Relaxed crystal structures

TiRu4AlSi2 (P4/mmm), relaxed in r2SCAN:
{"group": "P4/mmm", "cell": {"a": 4.182, "c": 5.914}, "sites": [["Ru", "4i", 0, 0.5, 0.2539], ["Ti", "1a", 0, 0, 0], ["Al", "1d", 0.5, 0.5, 0.5], ["Si", "1c", 0.5, 0.5, 0], ["Si", "1b", 0, 0, 0.5]]}

WRu6Si (P-6m2), relaxed in r2SCAN:
{"group": "P-6m2", "cell": {"a": 5.446, "c": 4.268}, "sites": [["Si", "1a", 0, 0, 0], ["Ru", "3j", 0.5, 0.5, 0], ["W", "1f", "2/3", "1/3", 0.5], ["Ru", "3k", 0.1618, 0.8382, 0.5]]}

ScTiRu4AlSi (P4/mmm), relaxed in r2SCAN:
{"group": "P4/mmm", "cell": {"a": 4.288, "c": 6.065}, "sites": [["Ru", "4i", 0, 0.5, 0.248], ["Ti", "1a", 0, 0, 0], ["Sc", "1d", 0.5, 0.5, 0.5], ["Al", "1c", 0.5, 0.5, 0], ["Si", "1b", 0, 0, 0.5]]}
